Relaxed crystal structures

Rb5YO4 (Pmmn), relaxed in r2SCAN:
{"group": "Pmmn", "origin": 2, "cell": {"a": 8.497, "b": 8.985, "c": 6.58}, "sites": [["Rb", "2a", 0.25, 0.25, 0.1674], ["Rb", "8g", 0.0148, 0.5604, 0.2595], ["Y", "2b", 0.25, 0.75, 0.7854], ["O", "4e", 0.25, 0.5457, 0.962], ["O", "4f", 0.5332, 0.25, 0.3865]]}
